Relaxed structures from a DFT study of interstitial H in amorphous In-Zn oxide (In:Zn = 1:1)

They can include metastable forms and reference structures, such as a clean host or a free molecule. Learned potentials proposed many of the starting structures, and made any amorphous part.

A periodic cell (HIn36O90Zn36, charge +1), relaxed in r2SCAN:
163
Lattice="12.6765 0 0 0 12.6765 0 0 0 12.6765" pbc="T T T"
O 11.857 4.921 0.071
Zn 12.518 10.942 0.111
O 12.588 1.586 0.15
O 11.524 9.2 0.179
Zn 1.802 1.732 0.523
O 8.565 5.103 0.512
Zn 7.046 10.273 0.81
In 1.084 5.305 0.869
O 0.881 7.458 0.916
O 5.626 6.637 0.998
In 4.35 4.962 1.162
Zn 10.334 5.146 1.259
Zn 7.585 6.516 1.385
O 3.491 9.809 1.442
O 9.669 0.359 1.615
Zn 11.61 0.997 1.688
Zn 2.432 8.21 1.735
O 2.29 0.375 1.848
O 4.887 1.186 1.834
Zn 11.934 8.125 1.811
O 8.883 9.678 1.765
O 12.212 11.723 1.845
In 3.995 11.871 1.818
O 7.414 2.397 1.922
O 1.905 3.248 1.853
O 10.568 3.211 1.937
O 6.154 11.322 2.136
O 10.511 6.811 2.232
Zn 6.713 0.583 2.296
O 3.351 6.53 2.489
In 10.3 11.111 2.496
Zn 9.207 1.974 2.633
Zn 3.471 2.34 2.689
Zn 5.19 7.412 2.689
O 0.497 5.461 2.819
H 10.78 3.563 2.875
O 4.793 3.92 2.961
Zn 0.999 12.4 3.014
O 7.475 7.006 3.247
O 11.238 9.292 3.305
In 0.45 3.409 3.421
Zn 6.759 3.456 3.426
In 9.265 8.257 3.353
O 12.453 1.402 3.519
O 1.719 8.577 3.583
Zn 11.43 6.067 3.856
O 5.069 8.817 3.91
Zn 3.262 9.68 3.924
In 1.928 6.429 4.143
In 6.419 10.516 4.079
O 3.882 11.566 4.095
O 11.23 4.13 4.151
O 6.768 0.082 4.274
O 8.541 2.636 4.347
Zn 0.184 9.556 4.361
O 10.187 12.077 4.362
O 3.364 1.887 4.568
O 8.305 9.736 4.623
O 0.773 11.446 4.668
Zn 4.545 4.67 4.784
In 4.896 0.648 4.975
O 6.492 4.595 4.974
O 9.844 6.958 4.995
O 1.487 4.265 5.057
In 7.893 6.152 5.182
O 0.05 6.73 5.177
In 11.87 0.351 5.322
O 3.745 6.315 5.463
In 8.095 1.071 5.654
In 10.073 3.533 5.702
In 9.571 10.85 5.93
In 4.789 8.225 5.994
O 3.002 9.443 6.005
In 2.445 11.552 6.044
O 5.992 10.091 6.103
In 2.189 2.697 6.158
Zn 11.167 7.746 6.238
O 1.075 0.932 6.262
O 10.2 1.545 6.284
O 12.57 9.125 6.25
O 6.308 1.989 6.424
Zn 0.319 5.261 6.423
O 6.764 7.399 6.413
O 8.675 4.752 6.678
O 3.966 3.599 6.778
Zn 1.611 8.309 6.825
Zn 7.697 9.06 6.801
Zn 6.852 3.912 6.881
O 4.352 12.57 6.867
O 11.08 11.89 7.042
O 8.115 12.101 6.962
O 11.468 4.308 7.118
O 9.621 9.129 7.136
O 1.674 6.263 7.463
Zn 12.225 10.446 7.541
In 3.683 5.539 7.665
In 6.074 11.375 7.69
O 1.319 11.39 7.818
In 4.799 1.927 7.906
O 4.481 7.55 8.029
O 1.336 3.032 8.137
O 5.872 5.03 8.15
Zn 9.935 5.513 8.081
O 11.401 6.991 8.098
In 9.85 0.588 8.23
In 1.019 0.748 8.374
In 6.535 7.096 8.568
O 8.436 2.098 8.65
O 6.746 9.487 8.664
O 1.701 8.642 8.794
O 3.071 1.336 8.945
In 12.091 3.4 8.892
O 8.595 6.778 8.945
Zn 0.539 7.048 8.883
O 11.722 1.293 9.142
In 10.137 8.307 9.132
Zn 3.603 8.65 9.328
O 11.795 9.938 9.389
O 6.026 12.227 9.565
O 5.496 2.37 9.805
O 10.573 4.57 9.781
O 3.505 4.899 9.762
In 1.237 10.433 9.799
Zn 7.161 1.179 9.862
O 9.013 12.372 9.948
Zn 9.219 3.166 10.014
O 3.45 10.568 9.97
In 2.396 3.161 10.163
Zn 10.461 11.049 10.237
In 5.667 4.43 10.271
O 1.264 12.54 10.344
O 9.137 9.582 10.395
In 7.229 10.597 10.464
In 3.471 12.642 10.453
O 6.248 6.485 10.576
O 0.41 3.355 10.737
O 7.762 4.229 10.718
O 0.711 6.688 10.773
Zn 11.623 5.791 11.014
Zn 2.717 6.33 11.009
Zn 12.347 0.73 11.07
In 8.415 6.21 11.093
O 10.312 7.209 11.115
O 3.736 7.953 11.206
O 3.099 1.887 11.716
O 9.754 2.381 11.814
O 11.169 12.015 11.753
O 7.16 1.299 11.916
Zn 0.387 8.275 11.878
O 1.344 10.01 11.877
Zn 5.728 7.71 11.973
O 5.888 9.667 11.968
In 3.717 9.953 12.024
In 9.209 0.3 12.128
Zn 11.578 3.102 12.165
O 8.241 11.132 12.271
O 4.302 12.134 12.304
In 5.101 1.619 12.42
In 9.526 8.984 12.405
O 5.54 3.737 12.465
O 2.789 5.064 12.467
O 7.889 7.727 12.541
In 7.767 3.254 12.643

A periodic cell (HIn36O90Zn36, charge +1), relaxed in HSE06:
163
Lattice="12.6765 0 0 0 12.6765 0 0 0 12.6765" pbc="T T T"
O 12.582 1.586 0.147
O 11.861 4.929 0.085
Zn 12.508 10.921 0.109
O 11.51 9.174 0.166
O 8.544 5.091 0.52
Zn 1.794 1.734 0.555
Zn 7.05 10.316 0.799
In 1.071 5.304 0.9
O 0.883 7.452 0.941
O 5.623 6.688 0.986
In 4.386 5.002 1.092
Zn 10.317 5.136 1.26
Zn 7.587 6.531 1.38
O 3.519 9.793 1.421
O 9.677 0.346 1.616
Zn 11.617 0.972 1.684
O 2.27 0.315 1.814
O 4.863 1.201 1.78
Zn 11.908 8.11 1.799
Zn 2.421 8.224 1.759
O 8.904 9.677 1.751
O 12.21 11.701 1.846
In 3.991 11.873 1.808
O 7.421 2.392 1.914
O 1.896 3.233 1.889
O 10.562 3.213 1.953
O 6.145 11.327 2.146
Zn 6.668 0.605 2.301
O 10.51 6.792 2.251
O 3.378 6.525 2.543
In 10.309 11.1 2.493
Zn 9.208 1.966 2.629
Zn 5.155 7.515 2.629
Zn 3.513 2.389 2.692
O 0.511 5.446 2.846
H 10.784 3.555 2.881
O 4.85 3.968 2.855
Zn 0.995 12.387 3.016
O 7.515 7.018 3.244
O 11.241 9.28 3.299
Zn 6.797 3.458 3.42
In 9.276 8.267 3.353
O 12.457 1.396 3.528
In 0.456 3.399 3.456
O 1.736 8.585 3.607
Zn 11.416 6.05 3.878
O 5.08 8.845 3.925
Zn 3.268 9.705 3.965
In 6.435 10.537 4.085
O 3.86 11.594 4.096
O 11.232 4.112 4.171
In 1.899 6.448 4.152
O 6.74 0.103 4.285
O 8.525 2.625 4.355
Zn 0.178 9.562 4.364
O 10.241 12.041 4.355
Zn 4.621 4.999 4.466
O 3.421 1.941 4.568
O 8.313 9.76 4.609
O 0.784 11.442 4.679
O 6.478 4.649 4.921
In 4.877 0.644 5.006
O 9.844 6.981 5.003
O 1.482 4.236 5.086
In 7.911 6.171 5.179
O 0.051 6.716 5.188
In 11.885 0.344 5.32
O 3.732 6.341 5.465
In 8.059 1.096 5.682
In 10.067 3.522 5.711
In 9.572 10.87 5.921
In 4.801 8.248 6.01
O 3.02 9.462 6.027
O 6.003 10.1 6.097
In 2.427 11.558 6.069
In 2.233 2.69 6.171
Zn 11.177 7.752 6.248
O 1.119 0.914 6.255
O 10.188 1.535 6.266
O 12.585 9.122 6.253
Zn 0.326 5.241 6.434
O 6.766 7.403 6.404
O 6.285 1.987 6.461
O 8.652 4.742 6.643
Zn 6.773 3.932 6.822
Zn 1.624 8.317 6.832
Zn 7.713 9.054 6.803
O 8.118 12.103 6.934
O 4.356 12.552 6.885
O 3.91 3.503 7.021
O 11.085 11.902 7.033
O 11.454 4.301 7.128
O 9.632 9.158 7.133
O 1.692 6.245 7.472
Zn 12.21 10.442 7.541
In 3.692 5.507 7.667
In 6.101 11.36 7.682
O 1.305 11.387 7.832
In 4.796 1.845 7.98
O 4.479 7.541 8.016
O 1.298 2.973 8.142
O 5.863 5.045 8.143
Zn 9.924 5.501 8.076
O 11.393 6.994 8.103
In 9.863 0.591 8.221
In 1.004 0.74 8.369
In 6.531 7.092 8.556
O 8.464 2.086 8.659
O 6.754 9.462 8.653
O 1.704 8.637 8.792
In 12.081 3.39 8.895
O 8.588 6.778 8.928
Zn 0.54 7.044 8.876
O 3.047 1.284 8.998
O 11.718 1.294 9.135
In 10.127 8.298 9.128
Zn 3.601 8.65 9.325
O 11.792 9.923 9.386
O 6.124 12.195 9.53
O 5.508 2.342 9.848
O 10.575 4.559 9.777
O 3.505 4.878 9.787
In 1.22 10.407 9.798
Zn 7.197 1.159 9.868
O 9.065 12.384 9.944
Zn 9.223 3.159 10.032
O 3.422 10.58 9.992
In 2.383 3.143 10.125
In 5.675 4.416 10.245
Zn 10.469 11.039 10.247
O 1.192 12.509 10.344
O 9.14 9.571 10.392
In 7.243 10.58 10.45
In 3.319 12.636 10.55
O 6.254 6.472 10.553
O 0.412 3.369 10.726
O 7.763 4.23 10.72
O 0.705 6.688 10.768
Zn 11.621 5.785 11.016
Zn 2.709 6.321 11.006
Zn 12.303 0.732 11.07
In 8.408 6.203 11.076
O 10.293 7.191 11.1
O 3.745 7.95 11.195
O 3.077 1.9 11.723
O 9.755 2.374 11.828
O 11.159 12.003 11.772
O 7.166 1.299 11.927
Zn 5.75 7.72 11.935
Zn 0.398 8.262 11.894
O 1.338 9.997 11.87
O 5.902 9.676 11.95
In 3.738 9.94 12.013
In 9.215 0.296 12.132
Zn 11.587 3.11 12.175
O 8.246 11.135 12.247
O 4.292 12.128 12.302
In 5.098 1.63 12.366
O 5.542 3.745 12.43
In 9.519 8.973 12.393
O 2.773 5.113 12.512
O 7.897 7.715 12.518
In 7.761 3.25 12.637

A periodic cell (HIn36O90Zn36, charge +1), relaxed in r2SCAN:
163
Lattice="12.6765 0 0 0 12.6765 0 0 0 12.6765" pbc="T T T"
O 12.582 1.627 0.025
Zn 11.248 3.095 0.005
In 7.738 3.205 0.117
O 11.525 9.161 0.149
Zn 12.537 10.898 0.069
Zn 1.773 1.847 0.463
Zn 7.005 10.271 0.79
O 5.663 6.682 0.944
O 0.89 7.434 0.878
In 1.141 5.301 0.972
In 4.419 4.99 1.066
Zn 7.615 6.43 1.433
O 3.469 9.8 1.39
O 9.79 0.294 1.571
Zn 11.741 0.909 1.626
O 8.211 4.62 1.695
Zn 11.881 7.988 1.724
Zn 2.416 8.208 1.718
O 8.858 9.703 1.73
O 2.278 0.469 1.791
O 4.865 1.173 1.777
O 12.316 11.664 1.824
In 3.936 11.882 1.768
O 7.54 2.094 1.923
O 10.906 3.039 1.939
O 1.773 3.301 1.872
O 6.084 11.259 2.124
Zn 6.674 0.471 2.274
Zn 10.107 4.823 2.264
O 10.455 6.75 2.275
O 3.402 6.527 2.484
In 10.361 11.099 2.458
Zn 9.398 1.926 2.619
Zn 3.425 2.384 2.622
Zn 5.244 7.475 2.63
O 4.889 3.911 2.786
O 0.442 5.596 2.896
Zn 1.063 12.46 3.017
Zn 7.04 3.591 3.166
O 11.23 9.248 3.19
In 0.102 3.457 3.316
O 7.42 7.129 3.268
In 9.241 8.295 3.31
O 12.458 1.369 3.545
O 1.706 8.576 3.54
O 5.015 8.829 3.889
Zn 3.225 9.717 3.877
Zn 11.569 6.352 4.044
O 3.819 11.614 4.049
O 11.007 4.473 4.121
In 2.002 6.394 4.123
In 6.404 10.493 4.071
Zn 0.163 9.63 4.199
O 6.759 0.018 4.269
O 8.64 2.625 4.283
O 10.227 12.05 4.342
Zn 4.702 4.87 4.437
O 3.44 1.992 4.508
O 8.303 9.753 4.646
O 0.79 11.449 4.614
O 6.571 4.588 4.833
In 4.912 0.7 4.911
O 1.298 4.148 4.984
O 9.859 7.075 5.002
In 7.916 6.178 5.143
In 11.898 0.344 5.318
O 3.771 6.211 5.442
O 0.369 6.88 5.409
In 8.116 1.069 5.564
In 10.059 3.56 5.668
O 2.936 9.441 5.933
In 9.591 10.889 5.938
In 4.723 8.22 5.962
In 2.458 11.585 5.998
In 2.202 2.691 6.086
O 12.308 9.307 6.077
O 5.942 10.067 6.077
O 1.171 0.857 6.214
O 10.2 1.578 6.271
O 6.733 7.404 6.342
Zn 10.999 7.906 6.313
O 6.36 1.986 6.394
Zn 0.38 5.195 6.428
Zn 1.353 8.418 6.55
O 8.666 4.79 6.637
Zn 7.675 9.065 6.701
Zn 6.829 3.91 6.769
O 4.403 12.554 6.794
O 8.124 12.139 6.936
O 3.91 3.423 7.007
O 11.463 4.306 7.088
O 11.077 11.973 7.067
O 9.564 9.197 7.177
Zn 12.205 10.509 7.519
In 6.107 11.367 7.638
In 3.753 5.433 7.66
O 1.684 5.73 7.746
O 1.32 11.349 7.779
In 4.882 1.782 7.913
Zn 9.983 5.513 8.028
O 11.415 7.021 8.039
O 4.458 7.494 7.961
O 1.319 2.838 8.12
O 5.95 5.019 8.115
In 9.838 0.674 8.232
In 1.007 0.701 8.343
In 6.532 7.122 8.475
O 1.648 8.594 8.529
O 6.733 9.462 8.623
O 8.46 2.183 8.755
O 8.627 6.812 8.83
Zn 0.599 6.948 8.77
O 3.127 1.186 8.931
In 12.144 3.429 8.863
In 10.188 8.342 9.116
O 11.716 1.349 9.176
Zn 3.522 8.583 9.223
O 11.771 9.946 9.349
O 6.076 12.221 9.505
In 1.226 10.339 9.719
O 5.512 2.386 9.807
O 10.633 4.578 9.766
O 3.666 4.883 9.812
Zn 7.192 1.167 9.877
In 2.657 3.076 9.94
O 3.417 10.496 9.919
O 9.033 12.39 9.936
Zn 9.264 3.219 10.128
Zn 10.438 11.052 10.221
In 5.79 4.428 10.258
O 1.184 12.465 10.304
O 9.112 9.552 10.402
In 7.207 10.572 10.42
O 6.313 6.515 10.488
In 3.333 12.565 10.511
O 0.712 3.467 10.591
O 0.731 6.723 10.692
In 8.462 6.343 10.909
Zn 12.279 0.714 11.036
O 7.895 4.351 10.995
Zn 2.684 6.256 10.957
O 10.373 7.247 11.037
Zn 11.637 5.825 11.051
O 3.725 7.903 11.11
H 0.436 3.951 11.405
O 3.105 1.866 11.67
Zn 0.391 8.243 11.841
O 1.346 9.968 11.806
O 11.146 11.973 11.762
O 7.137 1.272 11.891
O 9.639 2.369 11.915
Zn 5.679 7.648 11.899
O 5.917 9.58 11.94
In 3.722 9.878 11.972
In 9.174 0.264 12.149
O 8.187 11.114 12.238
O 4.288 12.047 12.272
In 5.097 1.588 12.367
O 5.588 3.714 12.428
In 9.516 8.992 12.413
O 12.154 4.749 12.535
O 2.808 5.098 12.488
O 8.057 7.516 12.595

A periodic cell (HIn36O90Zn36, charge +1), relaxed in HSE06:
163
Lattice="12.6765 0 0 0 12.6765 0 0 0 12.6765" pbc="T T T"
O 12.582 1.617 0.02
Zn 11.256 3.087 0.02
In 7.729 3.201 0.116
O 11.511 9.142 0.136
Zn 12.519 10.883 0.061
Zn 1.77 1.835 0.476
Zn 7.009 10.303 0.783
O 5.665 6.688 0.949
O 0.888 7.426 0.889
In 1.133 5.293 0.979
In 4.433 5.002 1.064
Zn 7.616 6.432 1.439
O 3.469 9.809 1.359
O 9.785 0.282 1.568
Zn 11.733 0.896 1.62
O 8.214 4.617 1.683
Zn 11.871 7.985 1.716
Zn 2.411 8.22 1.719
O 8.88 9.698 1.714
O 2.279 0.446 1.788
O 4.853 1.169 1.754
O 12.309 11.654 1.818
In 3.935 11.878 1.753
O 7.535 2.099 1.922
O 10.908 3.033 1.948
O 1.768 3.289 1.878
O 6.083 11.256 2.142
Zn 6.648 0.488 2.293
Zn 10.104 4.816 2.275
O 10.465 6.743 2.294
O 3.412 6.547 2.496
In 10.366 11.092 2.453
Zn 9.391 1.922 2.614
Zn 3.435 2.393 2.635
Zn 5.234 7.488 2.633
O 4.883 3.929 2.775
O 0.467 5.577 2.905
Zn 1.053 12.455 3.014
Zn 7.052 3.604 3.165
O 11.233 9.245 3.184
In 0.107 3.446 3.323
O 7.449 7.138 3.271
In 9.256 8.301 3.311
O 1.717 8.592 3.545
O 12.454 1.365 3.551
O 5.032 8.841 3.903
Zn 3.24 9.722 3.898
O 11.012 4.457 4.126
Zn 11.572 6.335 4.054
In 2.007 6.423 4.111
In 6.424 10.494 4.077
O 3.788 11.627 4.05
Zn 0.157 9.632 4.206
O 6.736 0.029 4.285
O 8.635 2.618 4.291
O 10.263 12.018 4.335
Zn 4.708 4.877 4.438
O 3.47 2.005 4.523
O 8.313 9.766 4.633
O 0.792 11.449 4.622
O 6.58 4.616 4.826
In 4.882 0.661 4.922
O 1.28 4.105 4.995
O 9.859 7.087 5.006
In 7.922 6.197 5.146
In 11.9 0.335 5.311
O 3.765 6.221 5.434
O 0.385 6.871 5.397
In 8.081 1.099 5.585
In 10.062 3.555 5.67
O 2.952 9.447 5.945
In 9.572 10.912 5.931
In 4.736 8.225 5.967
In 2.437 11.574 6.01
In 2.204 2.675 6.086
O 12.328 9.299 6.087
O 5.951 10.076 6.078
O 1.177 0.848 6.219
O 10.185 1.576 6.26
O 6.74 7.41 6.349
Zn 10.993 7.926 6.319
O 6.351 2.006 6.418
Zn 0.397 5.186 6.42
O 8.677 4.795 6.618
Zn 1.367 8.419 6.556
Zn 7.679 9.069 6.73
Zn 6.831 3.931 6.763
O 4.401 12.553 6.808
O 8.111 12.147 6.911
O 3.885 3.425 7.026
O 11.469 4.298 7.086
O 11.067 11.982 7.052
O 9.57 9.227 7.178
Zn 12.184 10.513 7.518
In 6.115 11.37 7.634
In 3.743 5.434 7.666
O 1.687 5.741 7.748
O 1.306 11.352 7.783
In 4.867 1.793 7.911
Zn 9.991 5.511 8.028
O 11.403 7.032 8.043
O 4.459 7.493 7.953
O 1.32 2.823 8.12
O 5.934 5.026 8.114
In 9.852 0.687 8.227
In 1.013 0.7 8.341
In 6.524 7.11 8.473
O 1.647 8.599 8.535
O 6.735 9.456 8.621
O 8.485 2.18 8.763
In 12.15 3.421 8.849
O 8.616 6.817 8.829
Zn 0.594 6.955 8.774
O 3.13 1.182 8.95
In 10.177 8.34 9.119
O 11.728 1.352 9.159
Zn 3.518 8.587 9.22
O 11.765 9.941 9.346
O 6.127 12.197 9.491
In 1.218 10.338 9.713
O 5.527 2.389 9.782
O 10.646 4.56 9.754
O 3.664 4.863 9.818
Zn 7.201 1.163 9.872
In 2.649 3.069 9.935
O 3.402 10.51 9.927
O 9.071 12.406 9.927
Zn 9.266 3.219 10.146
Zn 10.434 11.044 10.229
In 5.789 4.419 10.252
O 1.171 12.463 10.293
O 9.11 9.544 10.413
In 7.207 10.557 10.417
O 6.309 6.505 10.479
In 3.289 12.569 10.534
O 0.715 3.478 10.574
O 0.73 6.718 10.691
In 8.451 6.337 10.897
Zn 12.268 0.711 11.028
O 7.891 4.353 11.002
Zn 11.637 5.814 11.044
Zn 2.685 6.25 10.968
O 10.357 7.226 11.021
O 3.726 7.909 11.104
H 0.434 3.951 11.39
O 3.108 1.87 11.668
Zn 0.404 8.235 11.849
O 1.333 9.965 11.787
O 11.141 11.975 11.764
O 7.126 1.285 11.89
O 9.631 2.366 11.933
Zn 5.682 7.645 11.894
O 5.922 9.58 11.932
In 3.735 9.881 11.956
In 9.175 0.265 12.142
O 8.174 11.134 12.216
O 4.278 12.05 12.261
In 5.095 1.595 12.36
O 5.583 3.715 12.421
In 9.513 8.965 12.408
O 12.171 4.737 12.526
O 2.812 5.128 12.524
O 8.067 7.497 12.585

A periodic cell (HIn36O90Zn36, charge +1), relaxed in r2SCAN:
163
Lattice="12.6765 0 0 0 12.6765 0 0 0 12.6765" pbc="T T T"
O 12.578 1.623 0.047
Zn 11.234 3.076 0.007
In 7.72 3.216 0.117
Zn 12.526 10.906 0.099
O 11.518 9.164 0.172
Zn 1.773 1.807 0.488
Zn 7.006 10.287 0.81
In 1.141 5.289 0.944
O 0.88 7.431 0.889
O 5.652 6.691 0.961
In 4.407 5.003 1.076
O 3.476 9.791 1.415
Zn 7.606 6.444 1.451
O 9.772 0.288 1.587
Zn 11.727 0.907 1.648
O 8.192 4.626 1.693
Zn 2.406 8.207 1.729
O 8.86 9.702 1.747
O 2.237 0.403 1.785
O 4.838 1.177 1.841
Zn 11.878 8.002 1.751
In 3.923 11.875 1.8
O 7.519 2.101 1.927
O 10.885 3.017 1.935
O 1.786 3.28 1.872
O 12.291 11.664 1.85
O 6.077 11.271 2.144
Zn 10.086 4.803 2.245
Zn 6.665 0.479 2.307
O 10.427 6.749 2.256
O 3.378 6.516 2.486
In 10.354 11.094 2.49
Zn 9.377 1.916 2.633
Zn 5.216 7.484 2.643
Zn 3.425 2.425 2.65
O 4.89 3.927 2.799
O 0.425 5.548 2.847
Zn 1.044 12.428 3.049
Zn 7.03 3.599 3.176
O 11.235 9.243 3.246
In 0.094 3.451 3.311
O 7.407 7.143 3.28
In 9.232 8.3 3.332
O 12.458 1.368 3.565
O 1.706 8.559 3.56
O 5.014 8.843 3.9
Zn 3.212 9.702 3.911
Zn 11.503 6.321 3.974
O 10.972 4.439 4.102
In 1.946 6.383 4.123
In 6.404 10.498 4.085
O 3.787 11.603 4.081
O 6.739 0.023 4.296
O 8.62 2.619 4.295
Zn 0.172 9.569 4.301
Zn 4.703 4.904 4.441
O 10.212 12.067 4.361
O 3.405 1.979 4.52
O 8.299 9.77 4.655
O 0.76 11.435 4.66
O 6.569 4.606 4.841
In 4.878 0.687 4.917
O 1.284 4.187 4.988
O 9.832 7.083 5.02
In 7.91 6.192 5.158
In 11.885 0.353 5.342
O 0.195 6.834 5.28
O 3.772 6.251 5.42
In 8.091 1.083 5.592
In 10.045 3.56 5.677
In 4.741 8.24 5.972
O 2.943 9.425 5.977
In 9.573 10.905 5.954
In 2.437 11.563 6.031
In 2.174 2.717 6.079
O 5.948 10.089 6.095
O 1.14 0.891 6.244
O 12.475 9.213 6.2
O 10.187 1.581 6.296
Zn 11.084 7.866 6.286
O 6.339 2.015 6.397
Zn 0.328 5.248 6.416
O 6.736 7.424 6.36
O 8.659 4.79 6.654
Zn 1.492 8.274 6.712
Zn 7.689 9.079 6.725
Zn 6.815 3.936 6.776
O 4.383 12.576 6.819
O 3.888 3.495 6.961
O 8.112 12.153 6.962
O 11.46 4.313 7.095
O 11.075 11.955 7.079
O 9.596 9.191 7.159
O 1.708 6.166 7.482
Zn 12.229 10.503 7.534
In 3.732 5.494 7.628
In 6.086 11.39 7.66
O 1.326 11.388 7.818
In 4.845 1.85 7.889
Zn 9.966 5.523 8.039
O 4.462 7.538 7.982
O 1.321 2.945 8.123
O 5.929 5.049 8.116
O 11.41 7.011 8.065
In 9.826 0.66 8.249
In 1.024 0.747 8.363
In 6.526 7.144 8.49
O 6.745 9.493 8.634
O 1.664 8.64 8.695
O 8.445 2.172 8.765
O 8.615 6.83 8.839
Zn 0.561 7.01 8.841
O 3.113 1.248 8.942
In 12.109 3.42 8.873
In 10.182 8.361 9.108
O 11.72 1.342 9.18
Zn 3.549 8.619 9.275
O 11.771 9.96 9.372
O 6.037 12.24 9.535
O 5.491 2.429 9.78
O 10.609 4.579 9.773
O 3.605 4.933 9.764
In 1.227 10.403 9.773
Zn 7.149 1.194 9.886
In 2.646 3.107 10.001
O 3.438 10.534 9.959
O 9.015 12.378 9.951
Zn 9.235 3.225 10.129
Zn 10.435 11.054 10.24
In 5.764 4.456 10.254
O 1.222 12.515 10.331
O 9.106 9.553 10.415
In 7.215 10.6 10.435
O 6.295 6.531 10.5
In 3.401 12.597 10.499
O 0.681 3.451 10.605
O 0.72 6.7 10.727
In 8.451 6.354 10.915
O 7.874 4.363 10.994
Zn 2.691 6.299 10.978
O 10.363 7.256 11.041
Zn 12.293 0.716 11.054
Zn 11.606 5.823 11.073
O 3.736 7.926 11.158
H 0.392 3.936 11.417
O 3.115 1.877 11.695
O 1.341 9.984 11.848
O 11.146 11.985 11.773
O 7.112 1.285 11.898
O 9.617 2.372 11.914
Zn 5.692 7.672 11.927
Zn 0.391 8.255 11.857
O 5.921 9.604 11.956
In 3.727 9.908 12.004
In 9.168 0.272 12.162
O 8.192 11.12 12.258
O 4.299 12.079 12.304
In 5.088 1.592 12.437
O 5.568 3.724 12.432
In 9.512 8.992 12.425
O 12.138 4.731 12.534
O 2.811 5.08 12.464
O 8.042 7.524 12.602

A periodic cell (HIn36O90Zn36, charge +1), relaxed in HSE06:
163
Lattice="12.6765 0 0 0 12.6765 0 0 0 12.6765" pbc="T T T"
O 12.577 1.619 0.041
Zn 11.24 3.075 0.026
In 7.71 3.212 0.12
Zn 12.51 10.893 0.091
O 11.503 9.146 0.159
Zn 1.77 1.799 0.505
Zn 7.007 10.321 0.801
O 0.877 7.424 0.899
In 1.131 5.284 0.955
O 5.655 6.702 0.965
In 4.421 5.019 1.071
O 3.482 9.797 1.38
Zn 7.606 6.445 1.459
O 9.768 0.28 1.584
Zn 11.721 0.896 1.64
O 8.197 4.624 1.684
Zn 11.867 7.998 1.743
Zn 2.4 8.221 1.728
O 8.878 9.699 1.732
O 2.23 0.363 1.766
O 4.82 1.177 1.808
O 12.28 11.654 1.845
In 3.921 11.872 1.78
O 7.513 2.107 1.929
O 10.89 3.016 1.949
O 1.787 3.268 1.884
O 6.073 11.27 2.16
Zn 6.632 0.5 2.324
Zn 10.087 4.8 2.262
O 10.44 6.742 2.281
O 3.389 6.536 2.497
In 10.355 11.089 2.484
Zn 9.371 1.914 2.628
Zn 5.202 7.503 2.64
Zn 3.447 2.448 2.665
O 4.891 3.953 2.786
O 0.449 5.533 2.861
Zn 1.034 12.421 3.044
Zn 7.045 3.613 3.178
O 11.234 9.241 3.236
In 0.102 3.442 3.321
O 7.438 7.15 3.286
In 9.247 8.306 3.333
O 12.457 1.365 3.569
O 1.717 8.575 3.56
O 5.03 8.855 3.913
Zn 3.226 9.707 3.931
Zn 11.514 6.311 4
O 10.983 4.429 4.116
In 1.958 6.404 4.109
In 6.424 10.5 4.091
O 3.752 11.617 4.08
O 6.713 0.035 4.311
O 8.618 2.613 4.304
Zn 0.166 9.572 4.297
Zn 4.714 4.915 4.441
O 10.246 12.036 4.354
O 3.446 2.002 4.536
O 8.309 9.782 4.644
O 0.762 11.434 4.665
O 6.58 4.63 4.838
In 4.846 0.645 4.93
O 1.277 4.148 4.996
O 9.835 7.095 5.025
In 7.917 6.21 5.162
In 11.889 0.343 5.334
O 0.238 6.834 5.282
O 3.767 6.257 5.419
In 8.058 1.11 5.609
In 10.05 3.555 5.681
In 9.562 10.925 5.947
In 4.749 8.244 5.978
O 2.954 9.427 5.985
In 2.413 11.548 6.041
In 2.18 2.7 6.081
O 5.954 10.097 6.093
O 1.152 0.878 6.242
O 12.466 9.216 6.194
O 10.176 1.579 6.285
Zn 11.062 7.89 6.302
O 6.336 2.032 6.431
Zn 0.35 5.235 6.407
O 6.741 7.429 6.365
O 8.671 4.797 6.638
Zn 1.482 8.275 6.696
Zn 7.69 9.082 6.748
Zn 6.821 3.952 6.776
O 4.384 12.571 6.832
O 8.105 12.161 6.935
O 3.86 3.486 7.002
O 11.467 4.309 7.093
O 11.069 11.966 7.066
O 9.596 9.222 7.167
O 1.711 6.137 7.509
Zn 12.207 10.504 7.532
In 3.726 5.491 7.64
In 6.101 11.39 7.653
O 1.31 11.388 7.82
In 4.833 1.846 7.895
Zn 9.973 5.522 8.041
O 4.464 7.534 7.975
O 1.316 2.913 8.121
O 5.917 5.055 8.117
O 11.396 7.025 8.069
In 9.838 0.672 8.242
In 1.022 0.741 8.357
In 6.518 7.134 8.489
O 6.748 9.485 8.632
O 1.66 8.645 8.677
O 8.473 2.171 8.776
O 8.605 6.834 8.84
Zn 0.557 7.017 8.836
In 12.114 3.413 8.859
O 3.113 1.233 8.961
In 10.167 8.359 9.115
O 11.728 1.348 9.165
Zn 3.538 8.621 9.265
O 11.764 9.951 9.368
O 6.103 12.216 9.514
O 5.504 2.429 9.764
O 10.622 4.562 9.761
O 3.608 4.91 9.776
In 1.216 10.392 9.763
Zn 7.162 1.191 9.882
O 9.057 12.394 9.942
In 2.639 3.096 9.982
O 3.418 10.549 9.966
Zn 9.24 3.224 10.152
In 5.765 4.446 10.249
Zn 10.435 11.047 10.25
O 1.194 12.506 10.318
O 9.105 9.547 10.43
In 7.217 10.588 10.43
O 6.294 6.519 10.492
In 3.327 12.601 10.536
O 0.689 3.475 10.582
O 0.719 6.703 10.721
In 8.441 6.347 10.905
Zn 12.276 0.717 11.047
O 7.87 4.365 11.004
Zn 2.69 6.289 10.986
O 10.347 7.234 11.028
Zn 11.61 5.814 11.061
O 3.737 7.93 11.144
H 0.398 3.941 11.4
O 3.11 1.883 11.69
O 1.327 9.981 11.826
O 11.141 11.987 11.777
O 7.102 1.3 11.898
O 9.61 2.371 11.937
Zn 5.696 7.668 11.918
Zn 0.4 8.248 11.865
O 5.929 9.603 11.946
In 3.744 9.907 11.983
In 9.17 0.274 12.157
O 8.177 11.145 12.237
O 4.29 12.081 12.289
In 5.083 1.601 12.417
O 5.563 3.727 12.426
In 9.508 8.965 12.424
O 12.154 4.725 12.526
O 2.812 5.116 12.505
O 8.052 7.503 12.594
